Relaxed crystal structures

La4AuBr5 (C2/m), relaxed in r2SCAN+rVV10:
{"group": "C2/m", "cell": {"a": 18.788, "b": 4.182, "c": 8.827, "beta": 105.58}, "sites": [["La", "4i", 0.1677, 0, 0.0732], ["La", "4i", 0.4887, 0, 0.7613], ["Au", "2a", 0, 0, 0], ["Br", "2c", 0, 0, 0.5], ["Br", "4i", 0.3201, 0, 0.6652], ["Br", "4i", 0.3392, 0, 0.1925]]}

Cs2AuBr5 (I4mm), relaxed in r2SCAN+rVV10:
{"group": "I4mm", "cell": {"a": 7.593, "c": 10.306}, "sites": [["Cs", "4b", 0, 0.5, 0], ["Au", "2a", 0, 0, 0.2349], ["Br", "2a", 0, 0, 0.9361], ["Br", "8c", 0.2304, 0.2304, 0.2535]]}

Cs2AuBr5 (P4/mmm), relaxed in r2SCAN+rVV10:
{"group": "P4/mmm", "cell": {"a": 7.327, "c": 5.501}, "sites": [["Cs", "2e", 0, 0.5, 0.5], ["Au", "1a", 0, 0, 0], ["Br", "1b", 0, 0, 0.5], ["Br", "4j", 0.2478, 0.2478, 0]]}

Ag2AuBr6 (P21/c), relaxed in r2SCAN+rVV10:
{"group": "P2_1/c", "cell": {"a": 6.479, "b": 6.881, "c": 12.5, "beta": 115.49}, "sites": [["Ag", "4e", 0.3425, 0.1435, 0.8301], ["Au", "2a", 0, 0, 0], ["Br", "4e", 0.1067, 0.1958, 0.4335], ["Br", "4e", 0.2148, 0.6868, 0.4116], ["Br", "4e", 0.4396, 0.0161, 0.2759]]}

Ag2AuBr6 (P-1), relaxed in r2SCAN+rVV10:
{"group": "P-1", "cell": {"a": 7.922, "b": 10.872, "c": 6.813, "alpha": 95.1, "beta": 109, "gamma": 104.16}, "sites": [["Au", "1a", 0, 0, 0], ["Au", "1d", 0.5, 0, 0], ["Ag", "2i", -0.1254, 0.3291, 1.048], ["Ag", "2i", 0.3614, 0.3214, 0.012], ["Br", "2i", 0.1506, 0.1988, 0.2659], ["Br", "2i", 0.639, 0.2031, 0.26], ["Br", "2i", 0.8278, 0.1204, 0.759], ["Br", "2i", 0.3077, 0.1042, 0.7478], ["Br", "2i", 0.3695, 0.5513, 1.1699], ["Br", "2i", 0.1077, 0.5152, 0.4003]]}

Ag2AuBr6 (P21/c), relaxed in r2SCAN:
{"group": "P2_1/c", "cell": {"a": 6.682, "b": 7.038, "c": 12.501, "beta": 112.76}, "sites": [["Ag", "4e", 0.3575, 0.1442, 0.8362], ["Au", "2a", 0, 0, 0], ["Br", "4e", 0.1103, 0.2026, 0.4348], ["Br", "4e", 0.2223, 0.6806, 0.4165], ["Br", "4e", 0.4339, 0.0218, 0.2719]]}

Ag2AuBr6 (P-1), relaxed in r2SCAN:
{"group": "P-1", "cell": {"a": 8.294, "b": 10.965, "c": 6.841, "alpha": 95.1, "beta": 105.37, "gamma": 104.4}, "sites": [["Au", "1a", 0, 0, 0], ["Au", "1d", 0.5, 0, 0], ["Ag", "2i", 0.8808, 0.3264, 0.0674], ["Ag", "2i", 0.3761, 0.3219, 0.0231], ["Br", "2i", 0.1442, 0.1926, 0.2606], ["Br", "2i", 0.6276, 0.1981, 0.2549], ["Br", "2i", 0.8473, 0.1258, 0.7762], ["Br", "2i", 0.3275, 0.1071, 0.76], ["Br", "2i", 0.3411, 0.5461, 0.1343], ["Br", "2i", 0.1003, 0.5139, 0.3924]]}

Cs3Au2Br11 (P21/c), relaxed in r2SCAN+rVV10:
{"group": "P2_1/c", "cell": {"a": 7.619, "b": 15.899, "c": 18.333, "beta": 93.95}, "sites": [["Cs", "4e", 0.2381, 0.0186, 0.4024], ["Cs", "4e", 0.2557, 0.1335, 0.9257], ["Cs", "4e", 0.2544, 0.7292, 0.3267], ["Au", "4e", 0.2443, 0.5027, 0.6706], ["Au", "4e", 0.2619, 0.688, 0.0682], ["Br", "4e", 0.0131, 0.5637, 0.7405], ["Br", "4e", 0.018, 0.0665, 0.0899], ["Br", "4e", 0.0241, 0.7025, 0.1505], ["Br", "4e", 0.069, 0.1712, 0.5677], ["Br", "4e", 0.2381, 0.2364, 0.6812], ["Br", "4e", 0.2559, 0.6601, 0.5436], ["Br", "4e", 0.262, 0.5365, 0.0926], ["Br", "4e", 0.4016, 0.1941, 0.2924], ["Br", "4e", 0.471, 0.5744, 0.7492], ["Br", "4e", 0.4741, 0.0571, 0.0982], ["Br", "4e", 0.5002, 0.6715, 0.9858]]}
